Relaxed structures: Pm-3n Nb3Sn(100) on I-42d CuAlTe2(001)

5 cells of Nb3Sn(100) on 4 of CuAlTe2(001), with [012] along [100]; the film is strained by +1.7% and +1.7% in the plane and −1.2% along its normal. The learned potential PET-MAD placed the film on the substrate, for up to three pairs of terminations. DFT then relaxed up to 6 Å on each side of the interface, with the rest of the substrate held and the rest of the film rigid, and the same atoms of each slab alone.

The interface (28 Al, 28 Cu, 75 Nb, 25 Sn and 56 Te atoms), relaxed in r2SCAN+rVV10:
212
Lattice="12.0345 0 0 0 12.0345 0 0 0 48" pbc="T T F"
Te 4.414 4.869 7.394
Te 10.431 4.869 7.394
Te 4.414 10.886 7.394
Te 10.431 10.886 7.394
Cu 3.63 3.642 9.392
Cu 9.648 3.642 9.392
Cu 3.63 9.66 9.392
Cu 9.648 9.66 9.392
Al 5.474 5.573 9.486
Al 11.492 5.573 9.486
Al 5.474 11.591 9.486
Al 11.492 11.591 9.486
Te 1.518 4.511 10.713
Te 7.535 4.511 10.713
Te 1.518 10.528 10.713
Te 7.535 10.528 10.713
Te 4.419 1.603 10.755
Te 10.437 1.603 10.755
Te 4.419 7.62 10.755
Te 10.437 7.62 10.755
Cu 2.993 6.016 12.212
Cu 9.01 6.016 12.212
Cu 2.993 12.033 12.212
Cu 9.01 12.033 12.212
Al 0.026 3.001 12.26
Al 6.043 3.001 12.26
Al 0.026 9.018 12.26
Al 6.043 9.018 12.26
Te 1.504 1.451 13.742
Te 7.522 1.451 13.742
Te 4.513 4.566 13.742
Te 10.53 4.566 13.742
Te 1.504 7.468 13.742
Te 7.522 7.468 13.742
Te 4.513 10.584 13.742
Te 10.53 10.584 13.742
Cu 0 0 15.237
Cu 6.017 0 15.237
Al 3.009 3.009 15.237
Al 9.026 3.009 15.237
Cu 0 6.017 15.237
Cu 6.017 6.017 15.237
Al 3.009 9.026 15.237
Al 9.026 9.026 15.237
Te 4.566 1.504 16.732
Te 10.584 1.504 16.732
Te 1.451 4.513 16.732
Te 7.468 4.513 16.732
Te 4.566 7.522 16.732
Te 10.584 7.522 16.732
Te 1.451 10.53 16.732
Te 7.468 10.53 16.732
Al 3.009 0 18.227
Al 9.026 0 18.227
Cu 0 3.009 18.227
Cu 6.017 3.009 18.227
Al 3.009 6.017 18.227
Al 9.026 6.017 18.227
Cu 0 9.026 18.227
Cu 6.017 9.026 18.227
Te 1.504 1.558 19.722
Te 7.522 1.558 19.722
Te 4.513 4.459 19.722
Te 10.53 4.459 19.722
Te 1.504 7.575 19.722
Te 7.522 7.575 19.722
Te 4.513 10.477 19.722
Te 10.53 10.477 19.722
Al 0 0 21.217
Al 6.017 0 21.217
Cu 3.009 3.009 21.217
Cu 9.026 3.009 21.217
Al 0 6.017 21.217
Al 6.017 6.017 21.217
Cu 3.009 9.026 21.217
Cu 9.026 9.026 21.217
Te 4.459 1.504 22.712
Te 10.477 1.504 22.712
Te 1.558 4.513 22.712
Te 7.575 4.513 22.712
Te 4.459 7.522 22.712
Te 10.477 7.522 22.712
Te 1.558 10.53 22.712
Te 7.575 10.53 22.712
Cu 8.93 0.044 24.236
Al 0.113 2.936 24.164
Cu 3.223 5.812 24.203
Cu 9.124 5.952 24.225
Al 5.914 9.141 24.191
Cu 3.01 12.026 24.247
Al 6.086 2.991 24.254
Al 11.889 9.19 24.26
Te 1.51 7.468 25.284
Te 7.439 7.492 25.479
Te 10.662 4.423 25.623
Te 4.032 10.132 25.636
Te 1.474 1.385 25.797
Te 7.646 1.597 25.892
Te 4.685 4.447 25.908
Te 10.23 10.631 25.916
Cu 11.077 7.011 26.233
Cu 11.243 0.507 27.477
Al 3.848 2.417 27.543
Al 9.751 2.601 27.53
Al 9.171 8.301 27.477
Te 6.471 10.381 27.686
Te 1.721 4.708 27.777
Te 8.324 5.149 27.764
Al 1 7.646 27.792
Te 1.322 10.505 27.791
Cu 6.087 1.084 27.887
Cu 6.634 7.507 27.934
Nb 1.333 1.798 28.644
Nb 3.918 9.049 28.605
Nb 8.995 11.355 28.636
Nb 6.072 3.817 28.651
Nb 10.769 6.372 28.771
Nb 10.605 1.639 29.949
Sn 5.091 6.493 29.884
Sn 7.605 1.664 30.028
Nb 4.595 1.782 30.076
Nb 9.266 4.022 30.131
Nb 3.287 4.072 30.058
Nb 2.127 6.508 30.083
Nb 8.224 6.638 30.122
Nb 1.043 8.959 30.139
Nb 6.985 8.975 30.143
Sn 10.078 8.978 30.054
Nb 11.795 11.346 30.106
Nb 5.769 11.381 30.143
Sn 2.873 11.479 30.097
Sn 0.136 4.106 30.156
Nb 6.322 4.107 31.249
Nb 3.982 8.962 31.193
Nb 8.787 11.319 31.245
Nb 1.515 1.756 31.261
Nb 11.178 6.566 31.347
Nb 6.332 1.147 32.644
Nb 3.943 5.919 32.593
Nb 6.333 7.139 32.613
Nb 8.746 8.335 32.627
Nb 1.516 10.769 32.602
Sn 11.157 0.528 32.662
Nb 8.755 2.282 32.653
Sn 3.924 2.914 32.679
Nb 11.102 3.52 32.731
Nb 1.553 4.716 32.653
Sn 8.724 5.319 32.689
Sn 1.568 7.736 32.699
Nb 11.208 9.552 32.695
Sn 6.369 10.153 32.71
Nb 3.988 11.945 32.714
Nb 1.53 1.713 33.998
Nb 6.319 4.101 33.984
Nb 11.146 6.514 33.984
Nb 3.973 8.937 33.98
Nb 8.776 11.355 34.002
Nb 4.541 1.693 35.269
Sn 7.542 1.71 35.271
Nb 10.542 1.726 35.27
Sn 0.321 4.116 35.271
Nb 3.321 4.133 35.27
Nb 9.354 4.1 35.269
Nb 2.134 6.507 35.269
Sn 5.135 6.523 35.271
Nb 8.135 6.54 35.27
Nb 0.915 8.947 35.27
Nb 6.948 8.914 35.269
Sn 9.949 8.93 35.271
Sn 2.728 11.337 35.271
Nb 11.761 11.321 35.269
Nb 5.728 11.354 35.27
Nb 1.525 1.707 36.594
Nb 6.339 4.114 36.594
Nb 11.153 6.521 36.594
Nb 3.932 8.928 36.594
Nb 8.746 11.334 36.594
Sn 11.152 0.504 37.775
Sn 3.932 2.911 37.775
Sn 8.746 5.318 37.775
Sn 1.525 7.725 37.775
Sn 6.339 10.132 37.775
Nb 6.323 1.098 37.936
Nb 8.761 2.318 37.931
Nb 11.137 3.505 37.936
Nb 1.54 4.725 37.931
Nb 3.916 5.912 37.936
Nb 6.354 7.132 37.931
Nb 8.73 8.318 37.936
Nb 11.168 9.539 37.931
Nb 1.509 10.725 37.936
Nb 3.947 11.945 37.931
Nb 1.527 1.708 39.295
Nb 6.34 4.114 39.295
Nb 11.154 6.521 39.295
Nb 3.933 8.928 39.295
Nb 8.747 11.335 39.295
Nb 10.586 1.653 40.283
Nb 4.51 1.776 40.286
Nb 3.365 4.06 40.283
Nb 9.323 4.183 40.286
Nb 8.179 6.467 40.283
Nb 2.103 6.59 40.286
Nb 0.958 8.874 40.283
Nb 6.917 8.997 40.286
Nb 5.772 11.281 40.283
Nb 11.73 11.404 40.286
Sn 7.549 1.711 40.609
Sn 0.328 4.118 40.609
Sn 5.142 6.525 40.609
Sn 9.956 8.932 40.609
Sn 2.735 11.339 40.609

The strained slab of Pm-3n Nb3Sn(100) alone (75 Nb and 25 Sn atoms), relaxed in r2SCAN+rVV10:
100
Lattice="12.0345 0 0 0 12.0345 0 0 0 25.6" pbc="T T F"
Nb 0.687 1.323 6.892
Nb 11.687 6.824 6.908
Nb 3.309 8.668 6.899
Nb 9.617 11.768 6.886
Nb 6.244 4.068 6.959
Sn 7.553 1.655 7.904
Sn 0.321 4.124 7.883
Sn 5.116 6.575 7.947
Sn 9.885 8.94 7.914
Sn 2.747 11.405 7.904
Nb 4.61 1.801 8.205
Nb 3.419 4.088 8.202
Nb 9.223 4.228 8.159
Nb 2.101 6.512 8.246
Nb 8.1 6.493 8.2
Nb 0.941 8.899 8.234
Nb 6.877 8.986 8.228
Nb 5.713 11.288 8.227
Nb 10.516 1.813 8.342
Nb 11.757 11.329 8.341
Nb 1.537 1.759 9.276
Nb 11.098 6.51 9.301
Nb 3.963 8.983 9.306
Nb 8.698 11.322 9.28
Nb 6.327 4.127 9.368
Nb 6.299 1.123 10.64
Nb 6.351 7.158 10.647
Nb 8.747 2.335 10.672
Nb 11.145 3.543 10.664
Nb 1.503 4.74 10.666
Nb 3.889 5.927 10.664
Nb 8.72 8.356 10.664
Nb 11.138 9.55 10.671
Nb 1.524 10.746 10.666
Nb 3.926 11.964 10.658
Sn 11.137 0.532 10.812
Sn 3.914 2.929 10.764
Sn 8.724 5.342 10.764
Sn 1.511 7.738 10.773
Sn 6.328 10.159 10.783
Nb 1.499 1.727 12.004
Nb 11.153 6.548 12.011
Nb 3.877 8.948 12.024
Nb 8.761 11.359 12.009
Nb 6.322 4.136 12.057
Nb 4.525 1.713 13.31
Sn 7.526 1.729 13.312
Nb 10.526 1.746 13.312
Sn 0.305 4.136 13.312
Nb 9.339 4.12 13.31
Nb 3.306 4.153 13.312
Nb 2.118 6.527 13.31
Sn 5.119 6.543 13.312
Nb 8.119 6.56 13.312
Nb 6.932 8.934 13.31
Nb 0.899 8.966 13.312
Sn 9.933 8.95 13.312
Nb 11.746 11.341 13.31
Sn 2.712 11.357 13.312
Nb 5.713 11.373 13.312
Nb 1.509 1.727 14.636
Nb 6.323 4.134 14.636
Nb 11.137 6.541 14.636
Nb 3.916 8.947 14.636
Nb 8.73 11.354 14.636
Sn 11.137 0.524 15.816
Sn 3.916 2.931 15.816
Sn 8.73 5.338 15.816
Sn 1.509 7.745 15.816
Sn 6.323 10.152 15.816
Nb 6.307 1.118 15.978
Nb 8.745 2.338 15.972
Nb 11.121 3.525 15.978
Nb 1.524 4.745 15.972
Nb 3.9 5.931 15.978
Nb 6.338 7.152 15.972
Nb 8.714 8.338 15.978
Nb 11.152 9.558 15.972
Nb 1.493 10.745 15.978
Nb 3.931 11.965 15.972
Nb 1.511 1.728 17.336
Nb 6.324 4.134 17.336
Nb 11.138 6.541 17.336
Nb 3.918 8.948 17.336
Nb 8.731 11.355 17.336
Nb 10.57 1.673 18.325
Nb 4.494 1.796 18.328
Nb 3.349 4.08 18.325
Nb 9.308 4.203 18.328
Nb 8.163 6.487 18.325
Nb 2.087 6.61 18.328
Nb 0.942 8.894 18.325
Nb 6.901 9.017 18.328
Nb 5.756 11.301 18.325
Nb 11.714 11.424 18.328
Sn 7.533 1.731 18.65
Sn 0.312 4.138 18.65
Sn 5.126 6.545 18.65
Sn 9.94 8.952 18.65
Sn 2.719 11.359 18.65

The interface (28 Al, 28 Cu, 75 Nb, 25 Sn and 56 Te atoms), relaxed in r2SCAN+rVV10:
212
Lattice="12.0345 0 0 0 12.0345 0 0 0 48" pbc="T T F"
Te 4.414 4.869 7.053
Te 10.431 4.869 7.053
Te 4.414 10.886 7.053
Te 10.431 10.886 7.053
Cu 3.63 3.642 9.051
Cu 9.648 3.642 9.051
Al 5.474 5.573 9.146
Al 11.492 5.573 9.146
Cu 3.63 9.66 9.051
Cu 9.648 9.66 9.051
Al 5.474 11.591 9.146
Al 11.492 11.591 9.146
Te 4.419 1.603 10.415
Te 10.437 1.603 10.415
Te 1.518 4.511 10.373
Te 7.535 4.511 10.373
Te 4.419 7.62 10.415
Te 10.437 7.62 10.415
Te 1.518 10.528 10.373
Te 7.535 10.528 10.373
Al 0.026 3.001 11.919
Al 6.043 3.001 11.919
Cu 2.993 6.016 11.871
Cu 9.01 6.016 11.871
Al 0.026 9.018 11.919
Al 6.043 9.018 11.919
Cu 2.993 12.033 11.871
Cu 9.01 12.033 11.871
Te 1.504 1.451 13.401
Te 7.522 1.451 13.401
Te 4.513 4.566 13.401
Te 10.53 4.566 13.401
Te 1.504 7.468 13.401
Te 7.522 7.468 13.401
Te 4.513 10.584 13.401
Te 10.53 10.584 13.401
Cu 0 0 14.896
Cu 6.017 0 14.896
Al 3.009 3.009 14.896
Al 9.026 3.009 14.896
Cu 0 6.017 14.896
Cu 6.017 6.017 14.896
Al 3.009 9.026 14.896
Al 9.026 9.026 14.896
Te 4.566 1.504 16.391
Te 10.584 1.504 16.391
Te 1.451 4.513 16.391
Te 7.468 4.513 16.391
Te 4.566 7.522 16.391
Te 10.584 7.522 16.391
Te 1.451 10.53 16.391
Te 7.468 10.53 16.391
Al 3.009 0 17.886
Al 9.026 0 17.886
Cu 0 3.009 17.886
Cu 6.017 3.009 17.886
Al 3.009 6.017 17.886
Al 9.026 6.017 17.886
Cu 0 9.026 17.886
Cu 6.017 9.026 17.886
Te 1.504 1.558 19.381
Te 7.522 1.558 19.381
Te 4.513 4.459 19.381
Te 10.53 4.459 19.381
Te 1.504 7.575 19.381
Te 7.522 7.575 19.381
Te 4.513 10.477 19.381
Te 10.53 10.477 19.381
Al 0 0 20.877
Al 6.017 0 20.877
Cu 3.009 3.009 20.877
Cu 9.026 3.009 20.877
Al 0 6.017 20.877
Al 6.017 6.017 20.877
Cu 3.009 9.026 20.877
Cu 9.026 9.026 20.877
Te 4.459 1.504 22.372
Te 10.477 1.504 22.372
Te 1.558 4.513 22.372
Te 7.575 4.513 22.372
Te 4.459 7.522 22.372
Te 10.477 7.522 22.372
Te 1.558 10.53 22.372
Te 7.575 10.53 22.372
Al 6.122 2.886 23.78
Al 0.019 3.043 23.825
Cu 8.981 0.011 23.883
Cu 2.9 0.063 23.888
Cu 2.948 6.057 23.868
Cu 8.932 6.093 23.906
Al 0.019 9.006 23.904
Al 5.972 9.103 23.905
Te 4.49 4.368 25.048
Te 10.667 4.66 25.292
Te 4.395 10.625 25.344
Te 10.57 10.63 25.318
Te 7.596 1.564 25.413
Te 1.436 1.571 25.468
Te 1.552 7.475 25.488
Te 7.519 7.614 25.509
Al 3.667 2.485 26.751
Al 9.158 9.2 27.026
Cu 0.173 5.912 27.12
Al 3.357 8.843 27.053
Te 7.525 4.204 27.191
Cu 5.67 7.533 27.337
Cu 5.796 1.254 27.408
Cu 0.018 1.347 27.692
Al 11.017 3.595 27.697
Te 1.231 10.765 27.727
Te 7.014 10.915 27.713
Te 3.625 5.606 27.95
Sn 11.227 8.376 29.343
Sn 8.983 1.22 29.397
Sn 1.679 3.642 29.426
Nb 4.171 1.874 29.459
Nb 6.487 3.036 29.473
Sn 6.633 6.064 29.479
Nb 1.579 6.684 29.46
Nb 4.144 7.863 29.497
Nb 6.539 8.926 29.543
Sn 4.128 10.822 29.49
Nb 11.305 11.419 29.536
Nb 1.837 0.719 29.559
Nb 8.979 4.244 29.572
Nb 11.28 5.498 29.612
Nb 8.986 10.213 29.566
Nb 6.514 0.117 30.407
Nb 11.381 2.354 30.459
Nb 1.69 9.553 30.503
Nb 4.183 4.75 30.636
Nb 8.955 7.202 30.701
Nb 3.548 0.007 32.023
Nb 2.331 2.412 32.004
Nb 8.324 2.373 32.023
Nb 1.129 4.822 32.038
Nb 7.153 4.764 32.034
Sn 2.916 7.206 32.034
Nb 11.985 7.198 32.025
Nb 4.734 9.615 32.029
Nb 10.77 9.609 32.003
Nb 9.567 12.032 31.985
Sn 5.342 2.387 32.072
Sn 10.159 4.764 32.114
Nb 5.893 7.213 32.051
Sn 7.734 9.626 32.076
Sn 0.54 12.011 32.052
Nb 11.368 2.366 33.291
Nb 4.137 4.803 33.306
Nb 8.95 7.191 33.344
Nb 1.736 9.616 33.275
Nb 6.551 12.025 33.258
Nb 1.752 0.587 34.634
Sn 8.956 1.18 34.633
Nb 4.125 1.773 34.635
Nb 6.566 2.994 34.634
Sn 1.735 3.587 34.633
Nb 8.938 4.18 34.635
Nb 11.379 5.401 34.634
Sn 6.549 5.994 34.633
Nb 1.718 6.587 34.635
Nb 4.159 7.808 34.634
Sn 11.363 8.401 34.633
Nb 6.532 8.994 34.635
Nb 8.972 10.215 34.634
Sn 4.142 10.808 34.633
Nb 11.345 11.401 34.635
Nb 11.363 2.384 35.94
Nb 4.143 4.791 35.94
Nb 8.957 7.198 35.94
Nb 1.736 9.605 35.94
Nb 6.55 12.012 35.94
Sn 5.346 2.385 37.171
Sn 10.16 4.792 37.171
Sn 2.939 7.199 37.171
Sn 7.753 9.605 37.171
Sn 0.532 12.012 37.171
Nb 2.345 2.368 37.302
Nb 8.345 2.401 37.302
Nb 1.124 4.808 37.302
Nb 7.159 4.775 37.302
Nb 5.938 7.215 37.302
Nb 11.973 7.182 37.302
Nb 4.752 9.589 37.302
Nb 10.752 9.622 37.302
Nb 3.531 12.029 37.302
Nb 9.566 11.996 37.302
Nb 11.366 2.386 38.596
Nb 4.145 4.793 38.596
Nb 8.959 7.2 38.596
Nb 1.738 9.607 38.596
Nb 6.552 12.014 38.596
Nb 1.679 0.55 39.742
Nb 6.492 2.957 39.742
Nb 11.306 5.364 39.742
Nb 4.085 7.771 39.742
Nb 8.899 10.178 39.742
Nb 4.206 1.814 39.751
Nb 9.02 4.221 39.751
Nb 1.799 6.628 39.751
Nb 6.613 9.035 39.751
Nb 11.427 11.441 39.751
Sn 8.959 1.181 40.07
Sn 1.738 3.588 40.07
Sn 6.552 5.995 40.07
Sn 11.366 8.402 40.07
Sn 4.145 10.809 40.07
Nb 11.372 2.369 40.992
Nb 4.151 4.776 40.992
Nb 8.965 7.183 40.992
Nb 1.744 9.59 40.992
Nb 6.558 11.997 40.992

The strained slab of Pm-3n Nb3Sn(100) alone (75 Nb and 25 Sn atoms), relaxed in r2SCAN+rVV10:
100
Lattice="12.0345 0 0 0 12.0345 0 0 0 25.6" pbc="T T F"
Sn 8.96 1.173 6.916
Sn 1.74 3.58 6.916
Sn 6.554 5.987 6.916
Sn 11.367 8.394 6.916
Sn 4.147 10.801 6.916
Nb 1.819 0.629 7.301
Nb 4.067 1.718 7.301
Nb 6.632 3.036 7.301
Nb 8.881 4.125 7.301
Nb 11.446 5.443 7.301
Nb 1.66 6.531 7.301
Nb 4.226 7.85 7.301
Nb 6.474 8.938 7.301
Nb 9.039 10.257 7.301
Nb 11.288 11.345 7.301
Nb 11.366 2.379 8.28
Nb 4.146 4.786 8.28
Nb 8.959 7.193 8.28
Nb 1.739 9.6 8.28
Nb 6.552 12.007 8.28
Nb 2.344 2.372 9.644
Nb 8.355 2.386 9.642
Nb 1.134 4.793 9.642
Nb 7.158 4.779 9.644
Nb 5.948 7.2 9.642
Nb 11.971 7.186 9.644
Nb 4.751 9.592 9.644
Nb 10.762 9.607 9.642
Nb 3.541 12.014 9.642
Nb 9.565 11.999 9.644
Sn 5.349 2.38 9.759
Sn 10.163 4.787 9.759
Sn 2.942 7.194 9.759
Sn 7.756 9.601 9.759
Sn 0.535 12.008 9.759
Nb 11.366 2.38 10.969
Nb 4.145 4.787 10.969
Nb 8.959 7.194 10.969
Nb 1.738 9.601 10.969
Nb 6.552 12.008 10.969
Nb 1.756 0.584 12.29
Sn 8.96 1.177 12.29
Nb 4.128 1.77 12.291
Nb 6.569 2.991 12.29
Sn 1.739 3.584 12.29
Nb 8.942 4.177 12.291
Nb 11.383 5.397 12.29
Sn 6.553 5.991 12.29
Nb 1.722 6.584 12.291
Nb 4.162 7.804 12.29
Sn 11.367 8.398 12.29
Nb 6.535 8.991 12.291
Nb 8.976 10.211 12.29
Sn 4.146 10.804 12.29
Nb 11.349 11.397 12.291
Nb 11.367 2.381 13.597
Nb 4.146 4.788 13.597
Nb 8.96 7.195 13.597
Nb 1.74 9.602 13.597
Nb 6.553 12.009 13.597
Sn 5.349 2.381 14.827
Sn 10.163 4.788 14.827
Sn 2.943 7.195 14.827
Sn 7.757 9.602 14.827
Sn 0.536 12.009 14.827
Nb 2.349 2.365 14.958
Nb 8.349 2.398 14.958
Nb 1.128 4.805 14.958
Nb 7.163 4.772 14.958
Nb 5.942 7.212 14.958
Nb 11.977 7.179 14.958
Nb 4.756 9.585 14.958
Nb 10.756 9.619 14.958
Nb 3.535 12.026 14.958
Nb 9.57 11.992 14.958
Nb 11.369 2.383 16.252
Nb 4.149 4.79 16.252
Nb 8.962 7.197 16.252
Nb 1.742 9.604 16.252
Nb 6.556 12.011 16.252
Nb 1.682 0.547 17.398
Nb 4.21 1.811 17.407
Nb 6.496 2.954 17.398
Nb 9.024 4.218 17.407
Nb 11.31 5.361 17.398
Nb 1.803 6.624 17.407
Nb 4.089 7.768 17.398
Nb 6.617 9.031 17.407
Nb 8.903 10.175 17.398
Nb 11.431 11.438 17.407
Sn 8.963 1.178 17.726
Sn 1.742 3.585 17.726
Sn 6.556 5.992 17.726
Sn 11.37 8.399 17.726
Sn 4.149 10.805 17.726
Nb 11.376 2.366 18.649
Nb 4.155 4.773 18.649
Nb 8.969 7.18 18.649
Nb 1.748 9.587 18.649
Nb 6.562 11.994 18.649
